Relaxed crystal structures

BiCu3S3 (R3m), relaxed in r2SCAN:
{"group": "R3m", "cell": {"a": 3.951, "c": 28.626}, "sites": [["Bi", "3a", 0, 0, 0.7188], ["S", "3a", 0, 0, -0.0007], ["S", "3a", 0, 0, 0.4523], ["S", "3a", 0, 0, 0.2287], ["Cu", "3a", 0, 0, 0.1484], ["Cu", "3a", 0, 0, 0.5367], ["Cu", "3a", 0, 0, 0.9199]]}

TlBi2CuS4 (R3m), relaxed in r2SCAN:
{"group": "R3m", "cell": {"a": 4.027, "c": 42.042}, "sites": [["Tl", "3a", 0, 0, 0], ["Bi", "3a", 0, 0, 0.4302], ["Bi", "3a", 0, 0, 0.5793], ["Cu", "3a", 0, 0, 0.8233], ["S", "3a", 0, 0, 0.7277], ["S", "3a", 0, 0, 0.1403], ["S", "3a", 0, 0, 0.8772], ["S", "3a", 0, 0, 0.2871]]}

TlBi2CuS4 (Cm), relaxed in r2SCAN:
{"group": "Cm", "cell": {"a": 7.214, "b": 4.017, "c": 14.093, "beta": 99.69}, "sites": [["Tl", "2a", 0, 0, 0], ["Bi", "2a", 0.4093, 0, 0.2836], ["Bi", "2a", 0.5766, 0, 0.7379], ["Cu", "2a", 0.7481, 0, 0.4765], ["S", "2a", 0.1592, 0, 0.4085], ["S", "2a", 0.2874, 0, 0.8582], ["S", "2a", 0.7322, 0, 0.1747], ["S", "2a", 0.8724, 0, 0.6319]]}

KBi2CuS4 (P2/m), relaxed in r2SCAN:
{"group": "P2/m", "cell": {"a": 7.234, "b": 4.032, "c": 13.887, "beta": 99.47}, "sites": [["K", "1a", 0, 0, 0], ["K", "1e", 0.5, 0.5, 0], ["Bi", "2m", 0.4043, 0, 0.2687], ["Bi", "2n", 0.909, 0.5, 0.2746], ["Cu", "2m", 0.7085, 0, 0.4671], ["S", "2m", 0.7168, 0, 0.156], ["S", "2n", 0.2225, 0.5, 0.1551], ["S", "2m", 0.1282, 0, 0.3818], ["S", "2n", 0.6417, 0.5, 0.3939]]}

KBi2CuS4 (Cmc21), relaxed in PBEsol:
{"group": "Cmc2_1", "cell": {"a": 3.983, "b": 13.657, "c": 14.048}, "sites": [["K", "4a", 0, 0.1077, 0.25], ["Bi", "4a", 0, 0.3749, 0.0715], ["Bi", "4a", 0, 0.3556, 0.4525], ["Cu", "4a", 0, 0.8461, 0.2679], ["S", "4a", 0, 0.2563, 0.624], ["S", "4a", 0, 0.2703, 0.8925], ["S", "4a", 0, 0.4276, 0.2594], ["S", "4a", 0, 0.0134, 0.0233]]}

KBi2CuS4 (P2/m), relaxed in PBEsol:
{"group": "P2/m", "cell": {"a": 7.126, "b": 4.001, "c": 13.711, "beta": 98.89}, "sites": [["K", "1a", 0, 0, 0], ["K", "1e", 0.5, 0.5, 0], ["Bi", "2m", 0.4035, 0, 0.27], ["Bi", "2n", 0.9098, 0.5, 0.2757], ["Cu", "2m", 0.6882, 0, 0.4697], ["S", "2m", 0.7151, 0, 0.1564], ["S", "2n", 0.2168, 0.5, 0.1551], ["S", "2m", 0.1229, 0, 0.3855], ["S", "2n", 0.6306, 0.5, 0.3956]]}

Tl2Bi3Cu3S7 (Cm), relaxed in r2SCAN:
{"group": "Cm", "cell": {"a": 7.186, "b": 3.993, "c": 24.684, "beta": 88.91}, "sites": [["S", "2a", 0, 0, 0], ["Bi", "2a", 0.6694, 0, 0.06], ["S", "2a", 0.3324, 0, 0.1283], ["Tl", "2a", -0.0017, 0, 0.2081], ["S", "2a", 0.6657, 0, 0.3074], ["Bi", "2a", 0.3297, 0, 0.3683], ["S", "2a", -0.001, 0, 0.4364], ["Tl", "2a", 0.6605, 0, 0.5159], ["S", "2a", 0.3297, 0, 0.6156], ["Bi", "2a", -0.0295, 0, 0.6767], ["S", "2a", 0.671, 0, 0.7481], ["Cu", "2a", 0.2348, 0, 0.7898], ["Cu", "2a", 0.646, 0, 0.8604], ["S", "2a", 0.3355, 0, 0.875], ["Cu", "2a", 0.9467, 0, 0.9114]]}

TlBi2CuS4 (Cmc21), relaxed in r2SCAN:
{"group": "Cmc2_1", "cell": {"a": 4.032, "b": 13.83, "c": 14.379}, "sites": [["Tl", "4a", 0, 0.1081, 0.25], ["Bi", "4a", 0, 0.3817, 0.081], ["Bi", "4a", 0, 0.3487, 0.465], ["Cu", "4a", 0, 0.8496, 0.2799], ["S", "4a", 0, 0.2551, 0.6276], ["S", "4a", 0, 0.2655, 0.8987], ["S", "4a", 0, 0.426, 0.2602], ["S", "4a", 0, 0.0157, 0.038]]}

TlBi2CuS4 (P2/m), relaxed in r2SCAN:
{"group": "P2/m", "cell": {"a": 7.207, "b": 4.029, "c": 13.958, "beta": 99.51}, "sites": [["Tl", "1a", 0, 0, 0], ["Tl", "1e", 0.5, 0.5, 0], ["Bi", "2m", 0.4062, 0, 0.2695], ["Bi", "2n", 0.9114, 0.5, 0.2753], ["Cu", "2m", 0.7048, 0, 0.4677], ["S", "2m", 0.719, 0, 0.1571], ["S", "2n", 0.2212, 0.5, 0.157], ["S", "2m", 0.1304, 0, 0.3822], ["S", "2n", 0.642, 0.5, 0.3944]]}
